Relaxed structures: Fm-3m TiN(100) on P41212 SiO2(001)

5 cells of TiN(100) on 2 of SiO2(001), with [031] along [110]; the film is strained by +4.7% and +4.7% in the plane and −1.7% along its normal. The learned potential PET-MAD placed the film on the substrate, for up to three pairs of terminations. DFT then relaxed up to 6 Å on each side of the interface, with the rest of the substrate held and the rest of the film rigid, and the same atoms of each slab alone.

The interface (30 N, 44 O, 22 Si and 30 Ti atoms), relaxed in r2SCAN+rVV10:
126
Lattice="4.9536 4.9536 0 -4.9536 4.9536 0 0 0 44.8" pbc="T T F"
O -1.911 6.255 6.682
O 3.043 6.255 6.682
Si -3.047 5.896 7.608
Si 1.907 5.896 7.608
O -3.693 4.457 7.907
O 1.261 4.457 7.907
O 1.221 1.936 8.679
O 1.221 6.889 8.679
Si -3.45 3.454 9.154
Si 1.504 3.454 9.154
O -1.915 3.633 9.627
O 3.039 3.633 9.627
O 0.56 3.786 10.415
O 0.56 8.74 10.415
Si -0.968 3.989 10.882
Si 3.986 3.989 10.882
O -1.185 5.525 11.325
O 3.769 5.525 11.325
O -1.302 3.046 12.147
O -1.302 7.999 12.147
Si -1.513 1.513 12.597
Si -1.513 6.466 12.597
O -3.046 6.256 13.046
O 1.908 6.256 13.046
O -0.569 1.174 13.86
O -0.569 6.128 13.86
Si 0.964 0.964 14.31
Si 0.964 5.918 14.31
O -3.779 4.385 14.76
O 1.174 4.385 14.76
O 1.302 1.908 15.574
O 1.303 6.862 15.574
Si -3.441 3.441 16.024
Si 1.513 3.441 16.024
O -1.908 3.651 16.474
O 3.046 3.651 16.474
O 0.569 3.779 17.288
O 0.569 8.733 17.288
Si -0.964 3.989 17.738
Si 3.989 3.989 17.738
O -1.174 5.523 18.188
O 3.779 5.523 18.188
O -1.302 3.046 19.002
O -1.302 7.999 19.002
Si -1.513 1.513 19.452
Si -1.513 6.466 19.452
O 1.865 6.323 19.73
O -3.01 6.204 20.047
O -0.627 1.12 20.711
O -0.515 6.146 20.718
Si 1.057 5.952 21.062
Si 0.882 0.961 21.249
O 1.411 4.411 21.416
O -3.976 4.418 21.832
O 1.58 6.891 22.278
O 1.008 2.01 22.466
Si 1.488 3.524 22.768
Si 1.48 8.352 22.982
O 3.008 3.346 23.287
O -2.073 3.996 23.523
O 0.528 4.276 23.829
O 0.44 8.116 24.222
Si -0.921 4.907 24.259
Si -1.048 7.383 24.311
O -1.027 4.621 25.839
O -1.682 7.585 25.782
Ti -0.693 4.58 27.631
Ti -2.027 7.571 27.597
N 1.121 3.605 27.73
N -1.865 2.56 27.772
N 4.116 4.671 27.77
N -2.971 5.645 27.771
N 0.265 6.542 27.774
Ti 0.089 1.586 27.872
Ti 2.159 5.648 27.87
Ti 1.118 8.572 27.852
N -1.854 7.571 29.744
N 0.119 1.63 29.808
Ti -1.835 2.707 29.83
Ti 1.129 3.61 29.837
Ti 4.076 4.513 29.824
N -0.857 4.605 29.76
Ti -2.792 5.643 29.803
N 2.126 5.595 29.805
Ti 0.075 6.537 29.798
N 1.121 8.566 29.787
Ti 0.129 1.668 31.881
N -1.853 2.622 31.905
N 1.121 3.612 31.915
Ti -0.843 4.622 31.884
N 4.094 4.601 31.902
N -2.848 5.592 31.896
Ti 2.114 5.555 31.88
N 0.136 6.585 31.894
Ti -1.869 7.551 31.882
Ti 1.119 8.567 31.863
N 0.129 1.632 33.956
Ti -1.851 2.618 33.974
Ti 1.121 3.609 33.974
N -0.862 4.604 33.956
Ti 4.094 4.6 33.974
Ti -2.842 5.59 33.974
N 2.11 5.595 33.956
Ti 0.13 6.581 33.974
N -1.853 7.576 33.956
N 1.12 8.567 33.956
Ti 0.129 1.63 36.031
Ti -0.861 4.602 36.031
Ti 2.111 5.593 36.031
Ti -1.852 7.574 36.031
Ti 1.12 8.565 36.031
N -1.853 2.622 36.051
N 1.119 3.613 36.051
N 4.091 4.604 36.051
N -2.844 5.595 36.051
N 0.129 6.585 36.051
Ti -1.853 2.622 37.99
Ti 1.119 3.613 37.99
Ti 4.091 4.603 37.99
Ti -2.844 5.594 37.99
Ti 0.128 6.585 37.99
N 0.13 1.633 38.132
N -0.861 4.605 38.132
N 2.112 5.596 38.132
N -1.851 7.577 38.132
N 1.121 8.568 38.132

The strained slab of Fm-3m TiN(100) alone (30 N and 30 Ti atoms), relaxed in r2SCAN+rVV10:
60
Lattice="4.9536 4.9536 0 -4.9536 4.9536 0 0 0 24" pbc="T T F"
N 0.887 2.633 6.789
N -3.076 4.614 6.789
N -0.104 5.605 6.789
N 2.868 6.596 6.789
N -1.095 8.577 6.789
Ti -0.104 0.65 6.932
Ti -1.095 3.622 6.932
Ti 1.877 4.613 6.932
Ti -2.086 6.594 6.932
Ti 0.886 7.585 6.932
N -0.104 0.65 8.87
Ti 0.886 2.632 8.907
N -1.095 3.623 8.87
Ti -3.076 4.614 8.907
N 1.877 4.613 8.87
Ti -0.104 5.604 8.907
N -2.086 6.595 8.87
Ti 2.868 6.595 8.907
N 0.886 7.585 8.87
Ti -1.095 8.576 8.907
Ti -0.105 0.651 10.952
N 0.886 2.632 10.983
Ti -1.095 3.623 10.952
N -3.077 4.614 10.983
Ti 1.877 4.614 10.952
N -0.104 5.604 10.983
Ti -2.086 6.595 10.952
N 2.868 6.595 10.983
Ti 0.886 7.586 10.952
N -1.095 8.577 10.983
N -0.105 0.653 13.027
Ti 0.887 2.63 13.045
N -1.096 3.626 13.027
Ti -3.076 4.612 13.045
N 1.876 4.616 13.027
Ti -0.104 5.603 13.045
N -2.087 6.598 13.027
Ti 2.869 6.593 13.045
N 0.886 7.588 13.027
Ti -1.094 8.575 13.045
Ti -0.105 0.651 15.102
N 0.885 2.635 15.122
Ti -1.096 3.624 15.102
N -3.078 4.616 15.122
Ti 1.877 4.614 15.102
N -0.105 5.607 15.122
Ti -2.086 6.596 15.102
N 2.867 6.597 15.122
Ti 0.886 7.587 15.102
N -1.096 8.579 15.122
Ti 0.885 2.634 17.061
Ti -3.078 4.616 17.061
Ti -0.106 5.606 17.061
Ti 2.866 6.597 17.061
Ti -1.097 8.578 17.061
N -0.104 0.654 17.204
N -1.095 3.627 17.204
N 1.877 4.617 17.204
N -2.086 6.599 17.204
N 0.887 7.59 17.204

The interface (30 N, 44 O, 22 Si and 30 Ti atoms), relaxed in r2SCAN+rVV10:
126
Lattice="4.9536 4.9536 0 -4.9536 4.9536 0 0 0 43.2" pbc="T T F"
O -0.788 1.311 6.696
O -0.788 6.264 6.696
Si 0.475 0.944 7.441
Si 0.475 5.897 7.441
O -3.851 4.433 7.608
O 1.103 4.433 7.608
O 1.343 1.916 8.377
O 1.343 6.87 8.377
Si -3.424 3.457 8.827
Si 1.529 3.457 8.827
O -1.89 3.669 9.264
O 3.064 3.669 9.264
O 0.587 3.775 10.106
O 0.587 8.728 10.106
Si -0.954 3.99 10.539
Si -0.954 8.944 10.539
O -1.163 5.53 10.977
O 3.791 5.529 10.977
O -1.302 3.046 11.797
O -1.302 7.999 11.797
Si -1.513 1.513 12.247
Si -1.513 6.466 12.247
O -3.046 6.256 12.697
O 1.908 6.256 12.697
O -0.569 1.174 13.511
O -0.569 6.128 13.511
Si 0.964 0.964 13.961
Si 0.964 5.918 13.961
O -3.779 4.385 14.41
O 1.174 4.385 14.41
O 1.302 1.908 15.225
O 1.303 6.862 15.225
Si -3.441 3.441 15.674
Si 1.513 3.441 15.674
O -1.908 3.651 16.124
O 3.046 3.651 16.124
O 0.569 3.779 16.938
O 0.569 8.733 16.938
Si -0.964 3.989 17.388
Si 3.989 3.989 17.388
O -1.174 5.523 17.838
O 3.779 5.523 17.838
O -1.302 3.046 18.652
O -1.302 7.999 18.652
Si -1.513 1.513 19.102
Si -1.513 6.466 19.102
O 1.861 6.296 19.339
O -3.011 6.206 19.7
O -0.531 6.102 20.346
O -0.609 1.205 20.391
Si 1.035 5.91 20.655
Si 0.905 1.036 20.942
O 1.432 4.394 21.04
O -4.021 4.484 21.548
O 1.511 6.859 21.856
O 1.186 2.092 22.136
Si 1.551 3.627 22.457
Si 1.563 8.311 22.514
O -1.862 3.753 22.796
O 3.034 3.709 23.105
O 0.585 4.428 23.501
O 0.641 8.095 23.89
Si -1.014 4.533 23.966
O -1.629 6.06 24.13
O -0.34 0.548 24.244
Si -0.782 8.905 24.218
Ti -2.024 6.407 25.94
N -1.174 8.495 25.876
Ti -0.102 0.92 26.054
N 0.861 2.648 26.112
N 2.838 6.662 26.145
N -3.073 4.589 26.176
Ti 1.702 4.559 26.194
N -0.027 5.594 26.212
Ti 1.06 7.604 26.162
Ti -1.136 3.559 26.254
N -2.067 6.594 28.124
Ti -1.117 8.534 28.145
N -0.119 0.654 28.15
Ti 0.953 2.619 28.226
N 1.87 4.603 28.152
Ti -3.112 4.68 28.205
Ti -0.168 5.594 28.207
Ti 2.88 6.563 28.231
N 0.891 7.586 28.152
N -1.105 3.645 28.255
Ti 1.906 4.597 30.232
Ti 0.87 7.621 30.238
N -1.093 8.577 30.243
Ti -0.113 0.671 30.257
N 0.89 2.633 30.292
Ti -1.083 3.609 30.289
N -3.088 4.619 30.29
N -0.105 5.616 30.289
Ti -2.11 6.576 30.26
N 2.865 6.593 30.293
N -0.107 0.654 32.338
N -1.097 3.627 32.338
N 1.875 4.617 32.338
N -2.088 6.599 32.338
N 0.884 7.589 32.338
Ti 0.886 2.631 32.356
Ti -3.077 4.613 32.356
Ti -0.105 5.603 32.356
Ti 2.867 6.594 32.356
Ti -1.096 8.575 32.356
Ti -0.106 0.652 34.413
N 0.884 2.635 34.432
Ti -1.097 3.624 34.413
N -3.079 4.617 34.432
Ti 1.875 4.615 34.413
N -0.107 5.608 34.432
Ti -2.088 6.597 34.413
N 2.865 6.598 34.432
Ti 0.884 7.587 34.413
N -1.098 8.58 34.432
Ti 0.883 2.635 36.371
Ti -3.079 4.616 36.371
Ti -0.107 5.607 36.371
Ti 2.865 6.598 36.371
Ti -1.098 8.579 36.371
N -0.106 0.655 36.514
N -1.096 3.628 36.514
N 1.876 4.618 36.514
N -2.087 6.6 36.514
N 0.885 7.59 36.514
